Relaxed structures: Ca3Al2Te6

Biaxial strain was applied to Ca3Al2Te6 in the (0001) plane. Positive strain is tensile. Indices refer to the conventional cell of the ordered crystal (R3). The atoms and the rest of the lattice relaxed, so that the only stress is the imposed one.

Ca3Al2Te6 (R3), relaxed in PBEsol (our DFT code):
{"group": "R3", "cell": {"a": 8.588, "c": 18.905}, "sites": [["Al", "3a", 0, 0, 0.1839], ["Al", "3a", 0, 0, 0.5169], ["Ca", "9b", 0.0017, 0.3026, 0.9725], ["Te", "3a", 0, 0, 0.3199], ["Te", "3a", 0, 0, 0.6554], ["Te", "3a", 0, 0, 0.9029], ["Te", "9b", 0.0031, 0.4278, 0.8044]]}

Ca3Al2Te6 (R3), relaxed in PBEsol+D3 (GPAW):
{"group": "R3", "cell": {"a": 8.491, "c": 18.675}, "sites": [["Al", "3a", 0, 0, 0.1846], ["Al", "3a", 0, 0, 0.5194], ["Ca", "9b", 0.0013, 0.2993, 0.9725], ["Te", "3a", 0, 0, 0.3215], ["Te", "3a", 0, 0, 0.6599], ["Te", "3a", 0, 0, 0.8965], ["Te", "9b", 0.0028, 0.4336, 0.8034]]}

Ca3Al2Te6 (R3), -1% biaxial strain in the (0001) plane, relaxed in PBEsol (our DFT code):
{"group": "R3", "cell": {"a": 8.502, "c": 18.995}, "sites": [["Al", "3a", 0, 0, 0.185], ["Al", "3a", 0, 0, 0.5175], ["Ca", "9b", 0.0017, 0.2997, 0.9731], ["Te", "3a", 0, 0, 0.3203], ["Te", "3a", 0, 0, 0.6555], ["Te", "3a", 0, 0, 0.8993], ["Te", "9b", 0.0033, 0.4275, 0.8042]]}

Ca3Al2Te6 (R3), -1% biaxial strain in the (0001) plane, relaxed in PBEsol+D3 (GPAW):
{"group": "R3", "cell": {"a": 8.406, "c": 18.772}, "sites": [["Al", "3a", 0, 0, 0.1856], ["Al", "3a", 0, 0, 0.5199], ["Ca", "9b", 0.0013, 0.2964, 0.9731], ["Te", "3a", 0, 0, 0.3218], ["Te", "3a", 0, 0, 0.6598], ["Te", "3a", 0, 0, 0.8935], ["Te", "9b", 0.0029, 0.4329, 0.8032]]}

Ca3Al2Te6 (R3), -1% biaxial strain in the (0001) plane, relaxed in r2SCAN (our DFT code) (doubtful: it relaxed to a cell whose proportions differ from the given one's by over 8%):
{"group": "R3", "cell": {"a": 8.579, "c": 20.961}, "sites": [["Al", "3a", 0, 0, 0.1771], ["Al", "3a", 0, 0, 0.5096], ["Ca", "9b", 0.0017, 0.2997, 0.9892], ["Te", "3a", 0, 0, 0.3002], ["Te", "3a", 0, 0, 0.6342], ["Te", "3a", 0, 0, 0.9203], ["Te", "9b", 0.0015, 0.4335, 0.8002]]}

Ca3Al2Te6 (R3), -2% biaxial strain in the (0001) plane, relaxed in PBEsol (our DFT code):
{"group": "R3", "cell": {"a": 8.416, "c": 19.077}, "sites": [["Al", "3a", 0, 0, 0.1861], ["Al", "3a", 0, 0, 0.5182], ["Ca", "9b", 0.0017, 0.2969, 0.9735], ["Te", "3a", 0, 0, 0.3209], ["Te", "3a", 0, 0, 0.6558], ["Te", "3a", 0, 0, 0.8961], ["Te", "9b", 0.0036, 0.4274, 0.804]]}

Ca3Al2Te6 (R3), -2% biaxial strain in the (0001) plane, relaxed in PBEsol+D3 (GPAW):
{"group": "R3", "cell": {"a": 8.321, "c": 18.879}, "sites": [["Al", "3a", 0, 0, 0.1863], ["Al", "3a", 0, 0, 0.5203], ["Ca", "9b", 0.0011, 0.2935, 0.9739], ["Te", "3a", 0, 0, 0.3217], ["Te", "3a", 0, 0, 0.6595], ["Te", "3a", 0, 0, 0.8911], ["Te", "9b", 0.0028, 0.4316, 0.803]]}

Ca3Al2Te6 (R3), -2% biaxial strain in the (0001) plane, relaxed in r2SCAN (our DFT code) (doubtful: it relaxed to a cell whose proportions differ from the given one's by over 8%):
{"group": "R3", "cell": {"a": 8.493, "c": 21.632}, "sites": [["Al", "3a", 0, 0, 0.1759], ["Al", "3a", 0, 0, 0.5084], ["Ca", "9b", 0.0014, 0.3002, 0.9931], ["Te", "3a", 0, 0, 0.2955], ["Te", "3a", 0, 0, 0.6292], ["Te", "3a", 0, 0, 0.9245], ["Te", "9b", 0.0011, 0.433, 0.799]]}

Ca3Al2Te6 (R3), -3% biaxial strain in the (0001) plane, relaxed in PBEsol (our DFT code):
{"group": "R3", "cell": {"a": 8.33, "c": 19.242}, "sites": [["Al", "3a", 0, 0, 0.1866], ["Al", "3a", 0, 0, 0.5182], ["Ca", "9b", 0.0016, 0.2933, 0.9751], ["Te", "3a", 0, 0, 0.3202], ["Te", "3a", 0, 0, 0.6547], ["Te", "3a", 0, 0, 0.8941], ["Te", "9b", 0.0037, 0.4266, 0.8035]]}

Ca3Al2Te6 (R3), -3% biaxial strain in the (0001) plane, relaxed in PBEsol+D3 (GPAW):
{"group": "R3", "cell": {"a": 8.237, "c": 19.003}, "sites": [["Al", "3a", 0, 0, 0.1871], ["Al", "3a", 0, 0, 0.5207], ["Ca", "9b", 0.0012, 0.2904, 0.9748], ["Te", "3a", 0, 0, 0.3217], ["Te", "3a", 0, 0, 0.6591], ["Te", "3a", 0, 0, 0.8889], ["Te", "9b", 0.0031, 0.4313, 0.8026]]}

Ca3Al2Te6 (R3), -3% biaxial strain in the (0001) plane, other dimensions held, relaxed in PBEsol (our DFT code):
{"group": "R3", "cell": {"a": 8.33, "c": 18.907}, "sites": [["Al", "3a", 0, 0, 0.1876], ["Al", "3a", 0, 0, 0.5201], ["Ca", "9b", 0.0014, 0.2943, 0.9727], ["Te", "3a", 0, 0, 0.323], ["Te", "3a", 0, 0, 0.659], ["Te", "3a", 0, 0, 0.8911], ["Te", "9b", 0.0037, 0.4298, 0.8036]]}

Ca3Al2Te6 (R3), -3% biaxial strain in the (0001) plane, other dimensions held, relaxed in PBEsol+D3 (GPAW):
{"group": "R3", "cell": {"a": 8.237, "c": 18.676}, "sites": [["Al", "3a", 0, 0, 0.1882], ["Al", "3a", 0, 0, 0.5226], ["Ca", "9b", 0.0008, 0.2915, 0.9725], ["Te", "3a", 0, 0, 0.3244], ["Te", "3a", 0, 0, 0.6634], ["Te", "3a", 0, 0, 0.8861], ["Te", "9b", 0.0031, 0.4357, 0.8025]]}

Ca3Al2Te6 (R3), -3% biaxial strain in the (0001) plane, other dimensions held, relaxed in r2SCAN (our DFT code):
{"group": "R3", "cell": {"a": 8.406, "c": 19.502}, "sites": [["Al", "3a", 0, 0, 0.1837], ["Al", "3a", 0, 0, 0.5171], ["Ca", "9b", 0.0016, 0.2943, 0.9782], ["Te", "3a", 0, 0, 0.3147], ["Te", "3a", 0, 0, 0.6514], ["Te", "3a", 0, 0, 0.8994], ["Te", "9b", 0.0027, 0.433, 0.8029]]}
